Relaxed surfaces of ZnMg2 (Fm-3m)

Miller indices refer to the conventional cell with roughly a = 6.4 Å. A slab's termination, or an adsorbate's site, needn't be the most stable one. Unless it was free, the lattice is the bulk crystal's, which may come from another functional.

A (100) slab with Mg4 beyond the crystal's formula (20 Mg and 8 Zn atoms), relaxed in r2SCAN:
28
Lattice="6.4181 0 0 0 6.4181 0 0 0 27.1562" pbc="T T F"
Mg 4.335 1.126 7.33
Mg 1.126 2.083 7.33
Mg 5.292 4.335 7.33
Mg 2.083 5.292 7.33
Zn 0 0 8.704
Zn 3.209 3.209 8.704
Mg 1.651 1.558 10.377
Mg 4.86 1.651 10.377
Mg 1.558 4.767 10.377
Mg 4.767 4.861 10.377
Zn 3.209 0 11.966
Zn 0 3.209 11.966
Mg 1.605 1.6 13.578
Mg 4.814 1.609 13.578
Mg 1.605 4.809 13.578
Mg 4.814 4.818 13.578
Zn 0 0 15.19
Zn 3.209 3.209 15.19
Mg 1.558 1.558 16.779
Mg 4.767 1.651 16.779
Mg 1.651 4.767 16.779
Mg 4.86 4.861 16.779
Zn 3.209 0 18.452
Zn 0 3.209 18.452
Mg 5.292 1.126 19.826
Mg 2.083 2.083 19.826
Mg 4.335 4.335 19.826
Mg 1.126 5.292 19.826

A (100) slab with Zn beyond the crystal's formula (18 Mg and 10 Zn atoms), relaxed in r2SCAN:
28
Lattice="6.4181 0 0 0 6.4181 0 0 0 30.3653" pbc="T T F"
Mg 5.033 4.864 8.668
Mg 5.506 1.4 9.008
Zn 0.932 5.791 9.671
Mg 2.931 3.203 9.878
Zn 3.278 0.056 10.169
Zn 0.148 3.411 10.374
Mg 1.513 1.521 11.881
Mg 4.824 1.659 12.005
Mg 4.866 4.911 11.953
Mg 1.674 4.881 12.169
Zn 3.222 3.206 13.521
Zn 6.401 0.023 13.617
Mg 1.613 1.619 15.111
Mg 4.807 1.619 15.213
Mg 4.82 4.799 15.153
Mg 1.596 4.799 15.255
Zn 3.226 6.395 16.749
Zn 6.405 3.212 16.844
Mg 1.535 1.537 18.196
Mg 4.762 1.507 18.413
Mg 4.803 4.759 18.36
Mg 1.696 4.897 18.484
Zn 3.061 3.007 19.991
Zn 6.349 6.362 20.197
Mg 0.279 3.215 20.487
Zn 2.277 0.627 20.694
Mg 4.121 5.018 21.357
Mg 4.594 1.554 21.698

A (100) slab with Zn4 beyond the crystal's formula (16 Mg and 12 Zn atoms), relaxed in r2SCAN:
28
Lattice="4.5383 0 0 0 9.0766 0 0 0 27.1562" pbc="T T F"
Mg 0.162 6.788 7.13
Zn 2.431 5.419 7.913
Zn 2.431 8.172 7.9
Mg 2.431 2.259 8.282
Zn 0.162 0.175 8.539
Zn 0.162 4.335 8.555
Mg 0.162 6.8 10.222
Mg 0.162 2.251 10.444
Mg 2.431 0.035 10.478
Mg 2.431 4.478 10.484
Zn 2.431 6.815 11.929
Zn 2.431 2.246 12.022
Mg 0.162 6.817 13.502
Mg 0.162 2.267 13.578
Mg 2.431 4.54 13.578
Mg 2.431 9.067 13.654
Zn 0.162 4.561 15.135
Zn 0.162 9.069 15.227
Mg 0.162 2.329 16.673
Mg 2.431 4.556 16.712
Mg 0.162 6.772 16.678
Mg 2.431 0.008 16.934
Zn 2.431 2.473 18.602
Zn 2.431 6.633 18.618
Mg 0.162 4.548 18.875
Zn 0.162 1.388 19.243
Zn 0.162 7.712 19.256
Mg 2.431 0.019 20.026

A (100) slab with Zn4 beyond the crystal's formula (16 Mg and 12 Zn atoms), relaxed in r2SCAN:
28
Lattice="4.5383 0 0 0 9.0766 0 0 0 27.1562" pbc="T T F"
Mg 2.269 5.39 7.383
Zn 0 6.917 7.543
Zn 2.269 8.197 7.75
Mg 2.269 2.212 8.253
Zn 0 0.181 8.551
Zn 0 4.367 8.559
Mg 0 6.775 10.33
Mg 2.269 0.008 10.432
Mg 0 2.272 10.426
Mg 2.269 4.503 10.394
Zn 2.269 6.803 11.947
Zn 2.269 2.261 11.979
Mg 0 6.816 13.55
Mg 0 2.271 13.584
Mg 2.269 4.537 13.572
Mg 2.269 9.068 13.607
Zn 0 0.004 15.209
Zn 0 4.546 15.178
Mg 2.269 4.536 16.73
Mg 0 6.8 16.724
Mg 2.269 0.032 16.827
Mg 0 2.304 16.763
Zn 2.269 2.441 18.598
Zn 2.269 6.626 18.605
Mg 0 4.595 18.903
Zn 0 7.687 19.406
Zn 2.269 8.967 19.613
Mg 0 1.418 19.773

A (100) slab (8 Mg and 4 Zn atoms), relaxed in r2SCAN:
12
Lattice="4.5383 0 0 0 4.5383 0 0 0 27.1562" pbc="T T F"
Mg 1.891 2.269 8.389
Zn 4.159 4.538 8.741
Mg 1.89 0 10.452
Mg 4.16 2.268 10.452
Zn 1.891 2.269 11.956
Mg 1.891 0 13.578
Mg 4.16 2.269 13.578
Zn 4.16 0 15.201
Mg 1.891 0.001 16.705
Mg 4.161 2.27 16.705
Zn 1.892 2.27 18.416
Mg 4.16 0 18.767

A (100) slab with Zn2 beyond the crystal's formula (16 Mg and 10 Zn atoms), relaxed in r2SCAN:
26
Lattice="4.5383 0 0 0 9.0766 0 0 0 30.3653" pbc="T T F"
Mg 0 7.875 9.366
Zn 0 1.478 9.729
Mg 0 4.481 9.997
Zn 2.269 2.575 10.248
Zn 2.269 6.425 10.269
Mg 2.269 9.07 11.499
Mg 0 6.714 12.091
Mg 2.269 4.534 12.226
Mg 0 2.32 12.283
Zn 0 9.043 13.402
Zn 0 4.518 13.73
Mg 2.269 0.074 14.938
Mg 0 6.876 15.113
Mg 2.269 4.47 15.252
Mg 0 2.196 15.427
Zn 2.269 6.828 16.635
Zn 2.269 2.302 16.964
Mg 0 6.812 18.139
Mg 2.269 9.025 18.082
Mg 2.269 4.632 18.274
Mg 0 2.276 18.867
Zn 0 4.921 20.097
Zn 0 8.77 20.117
Mg 2.269 6.864 20.369
Zn 2.269 0.791 20.636
Mg 2.269 3.47 21

A (100) slab with Mg2 beyond the crystal's formula (18 Mg and 8 Zn atoms), relaxed in r2SCAN:
26
Lattice="6.4181 0 0 0 6.4181 0 0 0 27.1562" pbc="T T F"
Mg 4.814 1.605 7.209
Mg 0.341 3.563 8.246
Mg 2.868 6.064 8.246
Zn 3.179 3.246 8.701
Zn 0.03 6.381 8.701
Mg 1.605 1.605 10.377
Mg 4.814 1.605 10.353
Mg 4.814 4.814 10.401
Mg 1.605 4.814 10.612
Zn 3.231 0.015 11.963
Zn 6.396 3.195 11.963
Mg 1.605 1.605 13.501
Mg 4.814 1.605 13.572
Mg 4.814 4.814 13.584
Mg 1.605 4.814 13.655
Zn 3.231 3.224 15.193
Zn 6.396 6.404 15.193
Mg 1.605 1.605 16.544
Mg 4.814 1.605 16.755
Mg 1.605 4.814 16.779
Mg 4.814 4.814 16.803
Zn 3.179 0.037 18.455
Zn 0.03 3.172 18.455
Mg 0.341 0.354 18.91
Mg 2.868 2.855 18.91
Mg 4.814 4.814 19.947
